Relaxed point defects in NaSb3O8 (P21/c)

Each is one defect in a periodic cell, named by the atoms that it adds and removes. Nearby atoms may have rearranged, and its site needn't be the most stable one. Unless it was free, the lattice is the bulk crystal's, which may come from another functional.

Na in place of one O atom (Na9O63Sb24, charge +1), loosely relaxed in r2SCAN:
96
Lattice="5.686 -9.6187 -0.0478 -5.686 -9.6187 0.0478 -4.4239 0 -10.3965" pbc="T T T"
Sb -7.256 -12.02 -10.367
Na -4.317 -16.992 -10.267
Sb -7.196 -7.237 -10.329
O -3.188 -12.738 -9.55
O -0.445 -8.566 -9.597
O -3.201 -7.977 -9.555
O -3.23 -3.045 -9.601
O -6.274 -13.461 -9.493
O -6.229 -8.719 -9.471
O -6.215 -3.805 -9.488
O -1.584 -15.744 -8.552
O -1.646 -10.946 -8.63
O -1.669 -6.186 -8.63
O -4.584 -15.434 -8.53
O -7.331 -10.99 -8.532
O -4.585 -10.608 -8.433
O 1.148 -10.509 -8.443
O -4.555 -5.741 -8.431
Sb -6.083 -14.354 -7.782
Sb -3.323 -11.927 -7.77
Sb -0.403 -9.497 -7.83
Sb -3.339 -7.116 -7.782
Sb -6.051 -4.68 -7.751
Sb -3.322 -2.304 -7.78
Sb -3.254 -16.712 -7.709
Sb -6.053 -9.56 -7.731
O 0.855 -8.138 -7.191
O -4.804 -13.032 -7.126
O -4.832 -8.174 -7.123
O -4.832 -3.323 -7.114
O -2.075 -13.356 -6.998
O -2.082 -8.564 -7.023
O -2.098 -3.791 -7.029
O -7.74 -8.605 -6.923
O -0.568 -10.318 -6.051
O -0.573 -5.546 -6.056
O -3.242 -15.821 -6.025
O -0.574 -15.118 -6.015
O -3.228 -11.034 -6.048
O -6.237 -10.366 -5.962
O -3.22 -6.264 -6.043
O -3.202 -1.471 -6.032
Sb -2.19 -14.391 -5.19
Na -5.02 -12.03 -5.151
Na 0.654 -12.023 -5.205
Sb -2.186 -9.622 -5.186
Na -5.048 -7.215 -5.183
Na 0.648 -7.239 -5.217
Sb -2.197 -4.832 -5.206
Sb -2.185 -0.059 -5.171
O -3.821 -8.902 -4.352
O 1.895 -8.916 -4.395
O -3.817 -4.127 -4.36
O -1.157 -3.405 -4.358
O -1.122 -17.893 -4.314
O -3.814 -13.699 -4.346
O -1.174 -12.973 -4.342
O -1.146 -8.215 -4.33
O -2.33 -15.495 -3.416
O -2.329 -10.677 -3.373
O 3.35 -10.724 -3.431
O -2.308 -5.882 -3.377
O 0.406 -15.889 -3.29
O 0.392 -11.029 -3.287
O 0.418 -6.237 -3.3
O -5.297 -11.006 -3.187
Sb -1.1 -16.932 -2.649
Sb -1.069 -12.118 -2.606
Sb -3.993 -9.689 -2.567
Sb 1.677 -9.74 -2.623
Sb -1.042 -7.319 -2.605
Sb -4.007 -4.944 -2.582
Sb 1.678 -4.912 -2.631
Sb -1.074 -2.543 -2.627
O 0.208 -13.457 -2.001
O 0.209 -3.834 -1.958
O 0.238 -8.628 -1.926
O -2.746 -13.09 -1.78
O -5.465 -8.58 -1.778
O -2.696 -8.276 -1.811
O 2.954 -8.298 -1.841
O -2.743 -3.529 -1.782
O -1.368 -16.004 -0.915
O 1.709 -15.485 -0.88
O 1.797 -10.636 -0.901
O 1.719 -5.821 -0.909
O -1.273 -1.745 -0.863
O -1.192 -11.36 -0.8
O -3.81 -10.552 -0.83
O -1.217 -6.498 -0.81
Sb 2.763 -7.22 -0.06
Na -0.055 -14.248 -0.037
Sb 2.828 -12.058 -0.034
Na 0.004 -9.66 0.001
Na -0.012 -4.775 0
Na -0.021 -0.337 -0.048

Na in place of one O atom (Na9O63Sb24, charge +3), loosely relaxed in r2SCAN:
96
Lattice="5.686 -9.6187 -0.0478 -5.686 -9.6187 0.0478 -4.4239 0 -10.3965" pbc="T T T"
Sb -7.226 -12.012 -10.371
Na -4.357 -4.676 -10.352
Na -4.198 -17.05 -10.208
O -3.252 -12.736 -9.56
O -0.439 -8.568 -9.582
O -3.214 -7.96 -9.581
O -3.192 -3.021 -9.583
O -6.246 -13.465 -9.494
O -6.455 -8.677 -9.532
O -6.367 -4.003 -9.536
O -1.855 -15.962 -8.662
O -1.648 -11.011 -8.632
O -1.695 -6.167 -8.638
O -4.56 -15.48 -8.471
O -7.324 -10.956 -8.536
O -4.621 -10.566 -8.452
O 1.137 -10.507 -8.462
O -4.775 -5.877 -8.523
Sb -6.112 -14.343 -7.782
Sb -0.401 -14.279 -7.787
Sb -3.371 -11.914 -7.79
Sb -0.435 -9.528 -7.85
Sb -3.369 -7.119 -7.812
Sb -3.313 -2.271 -7.778
Sb -6.099 -9.529 -7.749
Sb -3.322 -16.644 -7.471
O -4.874 -8.169 -7.151
O 0.867 -8.173 -7.19
O -4.83 -3.339 -7.158
O -4.824 -13.035 -7.122
O -2.109 -13.389 -7.01
O -2.111 -8.572 -7.04
O -2.098 -3.759 -7.03
O -7.803 -8.553 -6.926
O -0.664 -15.197 -6.083
O -3.242 -11.054 -6.058
O -0.577 -10.322 -6.067
O -3.3 -6.186 -6.125
O -0.604 -5.565 -6.075
O -6.259 -10.319 -5.976
O -3.204 -1.447 -6.035
O -3.314 -15.767 -5.833
Na 0.68 -11.993 -5.217
Sb -2.201 -9.645 -5.194
Na 0.59 -7.288 -5.22
Na -5.047 -7.231 -5.185
Sb -2.214 -4.816 -5.228
Sb -2.168 -14.336 -5.131
Na -5.042 -12.008 -5.148
Sb -2.183 -0.061 -5.131
O 1.892 -8.924 -4.385
O -1.16 -8.219 -4.379
O -3.833 -4.131 -4.38
O -1.166 -3.403 -4.361
O -1.129 -17.873 -4.302
O -3.765 -13.613 -4.295
O -1.092 -12.96 -4.339
O -3.808 -8.898 -4.33
O -2.266 -15.444 -3.366
O -2.297 -10.671 -3.365
O 3.369 -10.723 -3.399
O 0.482 -6.224 -3.354
O -2.301 -5.887 -3.413
O 0.447 -15.912 -3.278
O 0.437 -11.056 -3.263
O -5.293 -10.994 -3.162
Sb -0.979 -7.305 -2.695
Sb -1.073 -16.935 -2.623
Sb -1.031 -12.123 -2.581
Sb 1.695 -9.742 -2.606
Sb -3.997 -4.951 -2.606
Sb 1.711 -4.899 -2.619
Sb -1.052 -2.561 -2.622
Sb -3.964 -9.691 -2.548
O 0.226 -13.498 -1.964
O 0.246 -8.624 -1.952
O 0.233 -3.84 -1.957
O -2.714 -13.068 -1.766
O -5.42 -8.575 -1.758
O 2.971 -8.29 -1.832
O -2.607 -8.196 -1.775
O -2.76 -3.572 -1.787
O -1.29 -16.057 -0.86
O 1.818 -10.618 -0.877
O -0.991 -6.359 -0.934
O 1.779 -5.789 -0.896
O 1.774 -15.573 -0.837
O -1.162 -11.342 -0.788
O -3.788 -10.527 -0.807
O -1.268 -1.87 -0.81
Sb 2.776 -12.104 -0.05
Sb 2.784 -7.216 -0.059
Na -0.071 -0.379 -0.093
Na -0.041 -14.319 -0.011
Na -0.025 -9.627 -0.018
Sb -2.487 -7.047 -0.035

Na in place of one O atom (Na9O63Sb24, charge -1), loosely relaxed in r2SCAN:
96
Lattice="5.686 -9.6187 -0.0478 -5.686 -9.6187 0.0478 -4.4239 0 -10.3965" pbc="T T T"
Sb -7.278 -12 -10.366
Na -4.404 -9.668 -10.394
Na -4.233 -16.892 -10.311
Sb -7.202 -7.294 -10.314
O -3.158 -12.734 -9.553
O -0.41 -8.536 -9.575
O -3.176 -8.004 -9.551
O -3.241 -3.057 -9.6
O -6.288 -13.414 -9.494
O -6.147 -3.726 -9.487
O -6.107 -8.73 -9.394
O -1.66 -10.917 -8.644
O -1.713 -6.17 -8.625
O -4.707 -15.414 -8.531
O -7.364 -10.978 -8.533
O -7.207 -6.069 -8.549
O -4.58 -10.637 -8.427
O 1.133 -10.511 -8.437
O -4.514 -5.734 -8.43
Sb -6.102 -14.335 -7.783
Sb -3.325 -11.94 -7.765
Sb -0.419 -9.502 -7.803
Sb -3.353 -7.127 -7.779
Sb -6.06 -4.714 -7.79
Sb -3.342 -2.31 -7.778
Sb -3.366 -16.817 -7.732
Sb -6.038 -9.575 -7.689
O -4.808 -13.029 -7.114
O -4.801 -8.2 -7.065
O -4.837 -3.352 -7.117
O -2.063 -13.338 -7
O -2.114 -8.582 -7.022
O 0.704 -8.172 -7.027
O -2.1 -3.778 -7.02
O -7.683 -8.662 -6.813
O -3.249 -15.826 -6.063
O -0.631 -10.402 -6.065
O -0.557 -15.102 -6.019
O -3.253 -11.041 -6.049
O -3.22 -6.255 -6.042
O -0.582 -5.527 -6.045
O -3.214 -1.49 -6.023
O -6.206 -10.465 -5.946
Sb -2.201 -14.423 -5.224
Na 0.628 -12.036 -5.218
Sb -2.201 -9.63 -5.204
Na -5.057 -7.201 -5.174
Na 0.684 -7.189 -5.164
Sb -2.196 -4.834 -5.19
Sb -2.146 -0.094 -5.17
Na -4.997 -12.072 -5.128
O -3.833 -8.907 -4.385
O 1.93 -8.922 -4.393
O -1.123 -8.237 -4.365
O -3.814 -4.095 -4.36
O -1.09 -17.934 -4.281
O -3.812 -13.722 -4.344
O -1.186 -13.017 -4.336
O -1.147 -3.415 -4.333
O -2.362 -15.535 -3.429
O -2.36 -10.716 -3.415
O 3.353 -10.739 -3.425
O -2.323 -5.887 -3.402
O 0.356 -15.835 -3.313
O 0.37 -11.004 -3.309
O 0.393 -6.21 -3.284
O -5.296 -10.994 -3.198
Sb -1.096 -16.928 -2.651
Sb 1.661 -14.527 -2.633
Sb -1.09 -12.106 -2.628
Sb -3.988 -9.675 -2.589
Sb 1.68 -9.737 -2.634
Sb -1.056 -7.34 -2.628
Sb 1.683 -4.917 -2.624
Sb -1.057 -2.529 -2.61
O 0.203 -13.39 -1.998
O 0.265 -8.618 -1.939
O -2.637 -8.358 -1.932
O 0.233 -3.814 -1.941
O -2.746 -13.096 -1.781
O -5.441 -8.552 -1.788
O 2.975 -8.307 -1.823
O -2.713 -3.476 -1.793
O -1.37 -15.989 -0.92
O 1.722 -15.379 -0.94
O -3.849 -10.57 -0.856
O 1.799 -10.644 -0.918
O 1.727 -5.835 -0.907
O -1.247 -1.687 -0.858
O -1.233 -11.319 -0.829
O -1.217 -6.549 -0.844
Na -0.058 -14.213 -0.029
Sb 2.857 -12.039 -0.034
Sb 2.783 -7.218 -0.036
Na -0.03 -4.819 -0.014
Na 0 -0.249 -0.023

Na in place of one O atom (Na9O63Sb24, charge +2, atomic moments summing to 0.7 μB), loosely relaxed in r2SCAN:
96
Lattice="5.686 -9.6187 -0.0478 -5.686 -9.6187 0.0478 -4.4239 0 -10.3965" pbc="T T T"
Sb -7.244 -12.011 -10.365
Na -4.387 -4.733 -10.373
Na -4.258 -17.027 -10.22
O -3.218 -12.748 -9.551
O -0.443 -8.57 -9.587
O -3.205 -7.971 -9.564
O -3.215 -3.036 -9.595
O -6.262 -13.46 -9.494
O -6.336 -8.709 -9.501
O -6.282 -3.897 -9.515
O -1.697 -15.838 -8.594
O -1.654 -10.977 -8.634
O -1.68 -6.176 -8.635
O -4.567 -15.451 -8.498
O -7.333 -10.976 -8.53
O 1.135 -10.513 -8.459
O -4.65 -5.803 -8.467
O -4.606 -10.592 -8.448
Sb -6.1 -14.346 -7.783
Sb -0.394 -14.302 -7.799
Sb -3.349 -11.923 -7.78
Sb -0.42 -9.515 -7.839
Sb -3.352 -7.117 -7.793
Sb -3.327 -2.294 -7.78
Sb -6.077 -9.55 -7.738
Sb -3.288 -16.671 -7.574
O 0.86 -8.159 -7.187
O -4.819 -13.031 -7.122
O -4.852 -8.175 -7.142
O -4.842 -3.336 -7.136
O -2.097 -13.377 -7.003
O -2.094 -8.569 -7.031
O -2.104 -3.779 -7.03
O -7.765 -8.577 -6.921
O -3.239 -11.042 -6.055
O -0.574 -10.325 -6.06
O -3.251 -6.239 -6.072
O -0.586 -5.556 -6.068
O -0.621 -15.162 -6.049
O -6.247 -10.347 -5.965
O -3.206 -1.453 -6.041
O -3.282 -15.793 -5.914
Sb -2.174 -14.359 -5.155
Na 0.675 -12.005 -5.213
Sb -2.194 -9.636 -5.193
Na 0.614 -7.265 -5.218
Na -5.051 -7.229 -5.186
Sb -2.203 -4.827 -5.218
Sb -2.184 -0.061 -5.151
Na -5.029 -12.021 -5.145
O 1.897 -8.915 -4.389
O -1.148 -8.223 -4.356
O -3.821 -4.125 -4.372
O -1.156 -3.412 -4.358
O -1.122 -17.888 -4.301
O -3.779 -13.645 -4.314
O -1.12 -12.968 -4.338
O -3.812 -8.898 -4.343
O -2.298 -15.467 -3.386
O -2.321 -10.679 -3.373
O 3.352 -10.732 -3.421
O -2.307 -5.886 -3.397
O 0.419 -15.89 -3.289
O 0.402 -11.026 -3.283
O 0.446 -6.214 -3.337
O -5.304 -10.993 -3.176
Sb -1.002 -7.308 -2.66
Sb -1.086 -16.932 -2.633
Sb -1.05 -12.115 -2.593
Sb -3.981 -9.691 -2.561
Sb 1.687 -9.74 -2.617
Sb -4.005 -4.943 -2.599
Sb 1.698 -4.9 -2.624
Sb -1.066 -2.555 -2.626
O 0.225 -13.463 -1.979
O 0.228 -3.829 -1.951
O 0.255 -8.611 -1.938
O -2.725 -13.079 -1.767
O -5.434 -8.568 -1.765
O 2.969 -8.302 -1.832
O -2.647 -8.242 -1.806
O -2.749 -3.555 -1.785
O -1.326 -16.034 -0.88
O 1.732 -15.523 -0.865
O 1.794 -10.637 -0.895
O -1.106 -6.429 -0.876
O 1.746 -5.814 -0.909
O -1.181 -11.344 -0.794
O -3.801 -10.537 -0.821
O -1.281 -1.798 -0.845
Sb 2.773 -7.221 -0.059
Na -0.048 -0.36 -0.073
Na -0.055 -14.283 -0.027
Sb 2.8 -12.082 -0.042
Na -0.013 -9.634 -0.011
Sb -2.637 -7.153 -0.011

Na in place of one Sb atom (Na9O64Sb23, charge -4), loosely relaxed in r2SCAN:
96
Lattice="5.686 -9.6187 -0.0478 -5.686 -9.6187 0.0478 -4.4239 0 -10.3965" pbc="T T T"
Na -4.392 -14.447 -10.39
Sb -1.593 -12.007 -10.415
Sb -7.269 -12.024 -10.347
O -3.228 -17.504 -9.643
O -3.19 -12.754 -9.561
O -3.194 -7.907 -9.588
O -3.205 -3.151 -9.567
O -6.217 -13.465 -9.508
O -6.2 -8.626 -9.527
O -0.547 -8.62 -9.545
O -6.249 -3.811 -9.51
O -1.701 -15.723 -8.666
O -7.38 -10.967 -8.647
O -1.697 -10.955 -8.599
O -1.671 -6.168 -8.62
O -4.618 -15.435 -8.464
O -4.593 -10.573 -8.507
O 1.005 -10.615 -8.546
O -4.639 -5.772 -8.47
Sb -3.32 -16.778 -7.796
Sb -6.085 -14.361 -7.77
Sb -0.459 -14.332 -7.838
Sb -3.393 -11.896 -7.799
Sb -0.409 -9.519 -7.822
Sb -3.363 -7.094 -7.806
Sb -3.374 -2.308 -7.785
Sb -6.142 -9.507 -7.74
O -4.8 -8.159 -7.156
O 0.821 -8.166 -7.19
O -4.824 -13.028 -7.121
O -7.731 -8.456 -7.141
O -2.077 -3.854 -7.058
O -4.894 -3.413 -7.148
O -2.122 -13.354 -7.012
O -2.092 -8.558 -7.015
O -3.305 -15.779 -6.105
O -0.631 -15.152 -6.058
O -6.122 -10.387 -6.141
O -3.247 -6.219 -6.062
O -3.236 -1.593 -6.121
O -3.211 -11.062 -6.049
O -0.596 -10.333 -6.041
O -0.57 -5.569 -6.034
Sb -2.239 -14.436 -5.193
Na -5.105 -11.977 -5.198
Na 0.683 -11.993 -5.214
Sb -2.212 -9.619 -5.199
Na 3.466 -9.62 -5.247
Na 0.679 -7.258 -5.201
Na -5.107 -7.247 -5.186
Sb -2.185 -4.801 -5.209
O -3.853 -13.668 -4.365
O -3.826 -8.904 -4.358
O -1.172 -17.67 -4.267
O -1.176 -13.021 -4.337
O 1.702 -8.839 -4.25
O -1.211 -8.177 -4.35
O -3.794 -4.087 -4.342
O -1.12 -3.459 -4.296
O -2.332 -10.681 -3.385
O -2.302 -5.885 -3.389
O 0.465 -15.822 -3.253
O -2.35 -15.392 -3.348
O 3.303 -10.785 -3.258
O 0.399 -6.208 -3.278
O -5.248 -11.069 -3.209
O 0.374 -11.075 -3.246
Sb 1.717 -9.73 -2.657
Sb -1.048 -16.933 -2.612
Sb -1.061 -12.144 -2.594
Sb -4.016 -9.717 -2.578
Sb -1.031 -7.342 -2.6
Sb -3.966 -4.908 -2.562
Sb 1.662 -4.878 -2.63
Sb -1.105 -2.46 -2.605
O 0.218 -13.462 -1.93
O 0.169 -8.665 -1.89
O 0.196 -3.801 -1.938
O -2.751 -13.072 -1.779
O -5.421 -8.617 -1.843
O -2.725 -8.284 -1.801
O 2.957 -8.273 -1.749
O -2.722 -3.517 -1.734
O 1.824 -15.428 -0.891
O -3.874 -10.619 -0.855
O 1.773 -10.614 -0.872
O 1.792 -5.774 -0.892
O -1.221 -16.084 -0.834
O -1.229 -11.332 -0.812
O -1.234 -6.484 -0.838
O -1.198 -1.734 -0.756
Sb 2.846 -7.214 -0.051
Na -0.001 -9.619 0
Sb -2.833 -7.233 0.014
Na -0.033 -4.789 -0.013
Na 0.001 -0.003 0

Na in place of one Sb atom (Na9O64Sb23, charge -3, atomic moments summing to 0.8 μB), loosely relaxed in r2SCAN:
96
Lattice="5.686 -9.6187 -0.0478 -5.686 -9.6187 0.0478 -4.4239 0 -10.3965" pbc="T T T"
Na -4.393 -14.432 -10.39
Sb -7.259 -12.029 -10.37
Sb -1.583 -12.016 -10.403
O -3.225 -17.509 -9.641
O -3.187 -12.754 -9.557
O -6.203 -8.625 -9.554
O -3.203 -7.914 -9.574
O -3.199 -3.155 -9.593
O -6.218 -13.462 -9.511
O -0.548 -8.621 -9.542
O -6.235 -3.815 -9.5
O -1.701 -15.726 -8.666
O -7.381 -10.975 -8.651
O -1.694 -10.958 -8.591
O -1.68 -6.17 -8.609
O -4.621 -15.438 -8.462
O -4.611 -10.577 -8.501
O 1.018 -10.615 -8.533
O -4.643 -5.783 -8.456
Sb -3.318 -16.775 -7.798
Sb -6.087 -14.361 -7.775
Sb -0.458 -14.333 -7.83
Sb -3.393 -11.898 -7.798
Sb -6.157 -9.504 -7.787
Sb -0.409 -9.519 -7.821
Sb -3.374 -7.108 -7.791
Sb -3.374 -2.333 -7.816
O 0.836 -8.178 -7.18
O -4.829 -13.025 -7.122
O -7.72 -8.466 -7.142
O -4.821 -8.188 -7.143
O -2.087 -3.855 -7.064
O -4.883 -3.409 -7.141
O -2.118 -13.351 -7.007
O -2.096 -8.561 -7.008
O -6.173 -10.426 -6.164
O -3.287 -15.786 -6.102
O -0.623 -15.149 -6.05
O -3.235 -11.046 -6.053
O -3.257 -6.233 -6.051
O -3.171 -1.59 -6.147
O -0.591 -10.331 -6.038
O -0.577 -5.561 -6.037
Sb -2.233 -14.429 -5.191
Na -5.1 -12.003 -5.188
Na 0.709 -11.983 -5.218
Sb -2.211 -9.619 -5.199
Na -5.135 -7.258 -5.181
Na 0.675 -7.228 -5.212
Sb -2.192 -4.808 -5.208
Na -2.213 -0.006 -5.205
O -3.847 -13.675 -4.362
O -3.832 -8.905 -4.36
O -1.166 -13.006 -4.346
O -1.185 -8.194 -4.344
O -3.802 -4.09 -4.348
O -1.136 -3.451 -4.297
O -1.257 -17.662 -4.25
O 1.761 -8.8 -4.235
O -2.328 -10.678 -3.39
O -2.307 -5.889 -3.393
O 0.454 -15.828 -3.261
O -2.338 -15.388 -3.337
O 0.395 -11.045 -3.259
O 3.294 -10.776 -3.26
O 0.403 -6.21 -3.276
O -5.263 -11.058 -3.218
Sb -1.051 -16.907 -2.582
Sb -1.049 -12.13 -2.608
Sb -4.015 -9.72 -2.578
Sb 1.735 -9.735 -2.61
Sb -1.031 -7.34 -2.599
Sb -3.967 -4.907 -2.57
Sb 1.664 -4.877 -2.623
Sb -1.107 -2.464 -2.601
O 0.222 -13.452 -1.943
O 0.19 -8.66 -1.898
O -5.438 -8.619 -1.864
O 0.199 -3.799 -1.936
O -2.742 -13.069 -1.789
O -2.728 -8.282 -1.808
O 2.958 -8.265 -1.745
O -2.723 -3.515 -1.733
O 1.809 -15.426 -0.9
O -3.875 -10.617 -0.858
O 1.793 -5.777 -0.889
O -1.226 -16.082 -0.807
O -1.22 -11.324 -0.825
O 1.778 -10.616 -0.845
O -1.237 -6.485 -0.841
O -1.201 -1.73 -0.758
Na 0 -9.619 -0.001
Sb -2.842 -7.224 0.004
Sb 2.836 -7.209 -0.028
Na -0.031 -4.806 -0.009
Na 0 -0.001 -0.002

Sb in place of one O atom (Na8O63Sb25, charge +1), loosely relaxed in r2SCAN:
96
Lattice="5.686 -9.6187 -0.0478 -5.686 -9.6187 0.0478 -4.4239 0 -10.3965" pbc="T T T"
Sb -1.58 -12.036 -10.37
Na -4.407 -9.609 -10.383
Na 1.232 -9.607 -10.431
O -6.243 -8.671 -9.667
O -3.197 -17.553 -9.58
O -3.218 -3.204 -9.571
O -6.209 -13.429 -9.49
O -3.145 -12.86 -9.522
O -0.526 -8.568 -9.484
O -3.204 -7.912 -9.522
O -6.152 -3.766 -9.474
O -1.711 -15.702 -8.698
O -7.454 -11.008 -8.603
O -1.708 -10.96 -8.585
O -1.687 -6.104 -8.617
O -4.6 -10.652 -8.549
O 0.993 -10.661 -8.522
O -4.665 -15.416 -8.435
O -4.633 -5.78 -8.44
Sb -6.144 -9.642 -8.024
Sb -3.347 -16.691 -7.828
Sb -6.112 -14.31 -7.766
Sb -0.446 -14.344 -7.849
Sb -3.362 -11.967 -7.811
Sb -0.412 -9.506 -7.816
Sb -3.288 -7.027 -7.79
Sb -3.45 -2.373 -7.821
O -4.835 -8.164 -7.26
O 0.998 -8.294 -7.153
O -4.854 -12.988 -7.095
O -7.498 -8.291 -7.139
O -4.876 -3.442 -7.053
O -2.096 -13.413 -6.993
O -2.103 -8.539 -6.973
O -2.113 -3.727 -7.021
O -6.085 -10.083 -6.168
O -3.256 -15.873 -6.055
O -0.665 -15.272 -6.077
O -3.195 -11.104 -6.097
O -3.288 -1.484 -6.102
O -0.553 -10.303 -6.023
O -3.287 -6.157 -6.046
O -0.625 -5.506 -6.038
Sb -6.008 -7.871 -5.638
Na 0.556 -7.277 -5.257
Sb -2.304 -14.387 -5.18
Na 0.592 -12.025 -5.19
Na -5.09 -11.875 -5.195
Sb -2.207 -9.701 -5.204
Sb -2.198 -4.699 -5.194
Sb 3.231 -9.755 -5.049
O -3.972 -9.16 -4.459
O -3.924 -13.625 -4.382
O -1.188 -3.272 -4.358
O -1.197 -13.018 -4.339
O -1.403 -8.13 -4.33
O -3.809 -4.016 -4.332
O 1.617 -8.967 -4.224
Na -3.551 -7.174 -4.162
O -2.4 -15.384 -3.431
O -2.369 -10.717 -3.387
O 0.479 -15.784 -3.293
O 3.166 -10.802 -3.286
O 0.427 -6.278 -3.319
O -2.231 -5.728 -3.347
O 0.316 -11.062 -3.243
O -5.411 -10.976 -3.211
Sb 1.655 -4.911 -2.665
Sb -1.021 -17.009 -2.638
Sb 1.669 -14.435 -2.587
Sb -1.105 -12.163 -2.579
Sb -1.032 -7.286 -2.578
Sb -1.104 -2.518 -2.557
Sb -4.009 -9.805 -2.539
Sb 1.559 -9.766 -2.466
O 0.179 -3.846 -1.96
O 0.174 -13.436 -1.891
O 0.064 -8.684 -1.885
O -2.757 -8.231 -1.892
O -2.771 -13.109 -1.791
O -5.29 -8.599 -1.812
O 2.787 -8.41 -1.656
O -2.729 -3.491 -1.719
O -1.263 -16.177 -0.857
O 1.767 -15.404 -0.902
O 1.767 -5.811 -0.929
O -1.292 -11.316 -0.815
O 1.663 -10.753 -0.812
O -3.933 -10.691 -0.828
O -1.265 -6.473 -0.819
O -1.267 -1.667 -0.797
Sb 2.803 -7.238 -0.061
Na -0.047 -14.493 -0.007
Sb -2.88 -12.099 0.004
Sb -2.896 -7.21 -0.047
Na -0.02 -4.847 -0.016

Sb in place of one O atom (Na8O63Sb25, charge +3), loosely relaxed in r2SCAN:
96
Lattice="5.686 -9.6187 -0.0478 -5.686 -9.6187 0.0478 -4.4239 0 -10.3965" pbc="T T T"
Na -4.412 -19.23 -10.374
Sb -1.56 -12.009 -10.382
Na -4.415 -9.634 -10.384
Sb -1.574 -7.185 -10.351
Na -4.35 -14.412 -10.331
O -3.201 -17.474 -9.669
O -3.165 -12.741 -9.559
O -3.175 -3.159 -9.627
O -6.183 -13.429 -9.516
O -6.168 -8.585 -9.54
O -3.156 -7.972 -9.541
O -6.176 -3.775 -9.496
O -0.426 -8.499 -9.412
O -1.714 -15.659 -8.694
O -7.383 -10.96 -8.586
O -1.701 -10.951 -8.586
O -1.746 -6.091 -8.605
O -4.629 -10.62 -8.481
O 1.011 -10.616 -8.524
O -4.69 -5.839 -8.489
O -4.762 -15.492 -8.426
Sb -3.311 -16.617 -7.921
Sb -3.405 -2.359 -7.877
Sb -6.162 -14.28 -7.781
Sb -3.372 -11.931 -7.79
Sb -0.464 -9.569 -7.816
Sb -6.072 -9.514 -7.83
Sb -3.383 -7.1 -7.8
Sb -6.107 -4.704 -7.794
O -7.698 -8.457 -7.257
O -4.804 -13.048 -7.133
O -4.804 -8.218 -7.061
O -4.834 -3.427 -7.121
O -2.104 -13.385 -7.008
O -2.071 -8.536 -6.992
O 1.112 -8.374 -7.035
O -2.113 -3.692 -7.018
O -3.199 -15.944 -6.083
O -0.6 -15.178 -6.071
O -3.24 -11.045 -6.055
O -3.205 -6.179 -6.108
O -3.355 -1.478 -6.15
O -6.16 -10.374 -6.04
O -0.562 -10.291 -6
O -0.598 -5.41 -6.032
Sb 2.515 -9.238 -5.802
Na 0.481 -7.054 -5.279
Sb -2.19 -14.447 -5.221
Na -5.018 -12.178 -5.174
Na 0.586 -12.079 -5.225
Sb -2.242 -9.604 -5.213
Na -4.914 -7.022 -5.176
Sb -2.23 -4.758 -5.198
O -3.805 -13.795 -4.358
O -3.863 -4.104 -4.355
O -1.192 -13.02 -4.331
Sb -6.511 -9.477 -4.332
O -3.969 -8.965 -4.339
O -1.322 -8.129 -4.341
O -1.224 -3.316 -4.317
O 1.454 -8.781 -4.22
O -2.273 -15.583 -3.42
O -2.306 -10.657 -3.399
O -2.292 -5.816 -3.385
O 0.48 -15.899 -3.26
O -5.402 -10.894 -3.329
O 3.434 -10.574 -3.307
O 0.425 -6.206 -3.284
O 0.498 -11.121 -3.219
Sb -1.022 -12.162 -2.597
Sb -1.021 -7.291 -2.607
Sb -3.968 -4.896 -2.562
Sb 1.726 -4.935 -2.609
Sb -3.857 -9.693 -2.495
Sb 1.664 -9.702 -2.532
Sb -1.107 -2.567 -2.543
Sb -0.978 -16.829 -2.424
O 0.298 -3.755 -1.979
O 0.177 -13.538 -1.939
O -5.451 -8.697 -1.893
O 0.171 -8.642 -1.881
O -2.697 -13.113 -1.8
O -2.697 -8.252 -1.781
O 3.004 -8.249 -1.766
O -2.762 -3.442 -1.762
O 1.811 -15.425 -0.914
O -1.244 -11.281 -0.857
O -3.939 -10.699 -0.882
O -1.212 -6.439 -0.859
O 1.816 -5.811 -0.888
O 1.847 -10.562 -0.815
O -1.191 -1.712 -0.794
O -1.195 -16.058 -0.691
Sb -2.812 -12.046 0.014
Sb -2.789 -7.176 0.004
Na 0.009 -4.802 -0.024
